Relaxed structures: Fm-3m PbSe(100) on P4/nmm AgLaOS(001)

4 cells of PbSe(100) on 5 of AgLaOS(001), with [01-1] along [120]; the film is strained by +4.3% and +4.3% in the plane and −1.2% along its normal. The learned potential PET-MAD placed the film on the substrate, for up to three pairs of terminations. DFT then relaxed up to 6 Å on each side of the interface, with the rest of the substrate held and the rest of the film rigid, and the same atoms of each slab alone.

The interface (20 Ag, 20 La, 20 O, 32 Pb, 20 S and 32 Se atoms), relaxed in r2SCAN+rVV10:
144
Lattice="4.0521 8.1043 0 -8.1043 4.0521 0 0 0 56" pbc="T T F"
Ag -4.05 4.048 7.611
Ag 0.002 4.048 7.611
Ag -4.05 8.1 7.611
Ag 0.002 8.1 7.611
Ag -4.05 12.152 7.611
S -0.01 2.021 8.815
S -4.062 6.073 8.815
S -0.01 6.073 8.815
S -4.062 10.125 8.815
S -0.01 10.125 8.815
La -6.08 4.052 10.464
La -2.028 4.052 10.464
La 2.024 4.052 10.464
La -2.028 8.104 10.464
La 2.024 8.104 10.464
O -2.027 2.026 11.68
O -4.053 4.051 11.654
O -0.001 4.051 11.654
O -6.079 6.078 11.68
O -2.027 6.078 11.68
O 2.025 6.078 11.68
O -4.053 8.103 11.654
O -0.001 8.103 11.654
O 4.051 8.103 11.654
O -2.027 10.13 11.68
La -4.052 2.026 12.91
La 0 2.026 12.91
La -4.052 6.078 12.91
La 0 6.078 12.91
La -4.052 10.13 12.91
S -6.078 4.052 14.445
S -2.026 4.052 14.445
S 2.026 4.052 14.445
S -2.026 8.104 14.445
S 2.026 8.104 14.445
Ag 0 0 16.183
Ag -2.026 2.026 16.183
Ag -4.052 4.052 16.183
Ag 0 4.052 16.183
Ag -6.078 6.078 16.183
Ag -2.026 6.078 16.183
Ag 2.026 6.078 16.183
Ag -4.052 8.104 16.183
Ag 0 8.104 16.183
Ag -2.026 10.13 16.183
S -4.052 2.026 17.921
S 0 2.026 17.921
S -4.052 6.078 17.921
S 0 6.078 17.921
S -4.052 10.13 17.921
La -6.078 4.052 19.456
La -2.026 4.052 19.456
La 2.026 4.052 19.456
La -2.026 8.104 19.456
La 2.026 8.104 19.456
O -2.025 2.033 20.717
O -4.044 4.062 20.693
O -0.003 4.055 20.681
O -6.073 6.079 20.664
O -2.03 6.079 20.735
O 2.026 6.075 20.723
O -4.055 8.102 20.712
O 0 8.106 20.661
O 4.049 8.098 20.67
O -2.027 10.131 20.664
La 0.031 2.02 21.877
La -4.089 6.077 21.95
La -0.002 6.088 21.914
La -4.025 10.137 21.946
La -0.019 10.127 21.896
S -6.105 4.032 23.453
S -1.951 8.35 23.543
S -6.119 7.853 23.623
S 1.939 8.04 23.567
S -1.97 4.194 23.721
Ag -1.782 2.014 24.8
Ag 1.904 5.975 24.804
Ag -2.02 6.31 24.897
Ag -6.879 5.863 24.98
Ag -1.309 10.258 25.003
Pb -1.329 4.169 26.858
Pb 0.695 8.375 26.926
Se -0.36 1.188 27.051
Se -4.086 3.151 27.078
Pb -5.059 6.504 27.128
Pb -3.532 10.404 27.072
Se -2.326 7.423 27.227
Se 1.915 5.165 27.263
Pb -4.393 3.268 30.032
Se -5.349 6.189 30.019
Se 0.734 8.237 30.011
Se -3.219 10.475 29.978
Pb -0.15 1.242 30.053
Se -1.205 4.337 30.069
Pb 1.619 5.364 30.141
Pb -2.111 7.209 30.115
Se -0.23 1.229 33.151
Se -4.282 3.255 33.151
Pb -1.243 4.268 33.151
Se 1.797 5.281 33.151
Pb -5.295 6.294 33.151
Se -2.256 7.307 33.151
Pb 0.783 8.32 33.151
Pb -3.269 10.347 33.151
Pb -0.23 1.229 36.188
Pb -4.282 3.255 36.188
Se -1.243 4.268 36.188
Pb 1.797 5.281 36.188
Se -5.295 6.294 36.188
Pb -2.256 7.307 36.188
Se 0.783 8.32 36.188
Se -3.269 10.347 36.188
Se -0.23 1.229 39.224
Se -4.282 3.255 39.224
Pb -1.243 4.268 39.224
Se 1.797 5.281 39.224
Pb -5.295 6.294 39.224
Se -2.256 7.307 39.224
Pb 0.783 8.32 39.224
Pb -3.269 10.347 39.224
Pb -0.23 1.229 42.261
Pb -4.282 3.255 42.261
Se -1.243 4.268 42.261
Pb 1.797 5.281 42.261
Se -5.295 6.294 42.261
Pb -2.256 7.307 42.261
Se 0.783 8.32 42.261
Se -3.269 10.347 42.261
Se -0.208 1.104 45.495
Se -4.26 3.13 45.495
Pb -1.242 4.268 45.496
Se 1.818 5.156 45.495
Pb -5.294 6.294 45.496
Se -2.234 7.182 45.495
Pb 0.784 8.32 45.496
Pb -3.268 10.346 45.496
Pb -0.287 1.354 48.328
Pb -4.339 3.38 48.328
Pb 1.739 5.406 48.328
Pb -2.313 7.432 48.328
Se -1.196 4.086 48.351
Se -5.248 6.112 48.351
Se 0.83 8.138 48.351
Se -3.222 10.164 48.351

The strained slab of Fm-3m PbSe(100) alone (32 Pb and 32 Se atoms), relaxed in r2SCAN+rVV10:
64
Lattice="4.0521 8.1043 0 -8.1043 4.0521 0 0 0 34.56" pbc="T T F"
Se -0.346 1.059 6.669
Se -4.086 3.191 6.67
Pb -1.445 4.371 6.707
Se 1.994 5.216 6.67
Pb -5.191 6.498 6.707
Se -2.371 7.138 6.67
Pb 0.886 8.526 6.706
Pb -3.471 10.449 6.707
Pb -0.185 1.318 9.55
Pb 1.71 5.326 9.55
Pb -4.368 3.301 9.55
Se -1.148 4.227 9.557
Se -5.345 6.204 9.557
Pb -2.213 7.395 9.551
Se 0.731 8.23 9.556
Se -3.173 10.304 9.557
Se -0.24 1.265 12.726
Se -4.292 3.291 12.726
Pb -1.253 4.304 12.726
Se 1.786 5.317 12.726
Pb -5.305 6.33 12.726
Se -2.266 7.343 12.726
Pb 0.773 8.356 12.726
Pb -3.279 10.382 12.726
Pb -0.24 1.265 15.763
Pb -4.292 3.291 15.763
Se -1.253 4.304 15.763
Pb 1.786 5.317 15.763
Se -5.305 6.33 15.763
Pb -2.266 7.343 15.763
Se 0.773 8.356 15.763
Se -3.279 10.382 15.763
Se -0.24 1.265 18.8
Se -4.292 3.291 18.8
Pb -1.253 4.304 18.8
Se 1.786 5.317 18.8
Pb -5.305 6.33 18.8
Se -2.266 7.343 18.8
Pb 0.773 8.356 18.8
Pb -3.279 10.382 18.8
Pb -0.24 1.265 21.837
Pb -4.292 3.291 21.837
Se -1.253 4.304 21.837
Pb 1.786 5.317 21.837
Se -5.305 6.33 21.837
Pb -2.266 7.343 21.837
Se 0.773 8.356 21.837
Se -3.279 10.382 21.837
Se -0.218 1.14 25.07
Se -4.27 3.166 25.07
Pb -1.252 4.303 25.071
Se 1.808 5.192 25.07
Pb -5.304 6.33 25.071
Se -2.244 7.218 25.07
Pb 0.774 8.356 25.071
Pb -3.278 10.382 25.071
Pb -0.297 1.39 27.903
Pb -4.349 3.416 27.903
Se -1.206 4.121 27.926
Pb 1.729 5.442 27.903
Se -5.258 6.147 27.926
Pb -2.323 7.468 27.903
Se 0.82 8.173 27.926
Se -3.232 10.199 27.926
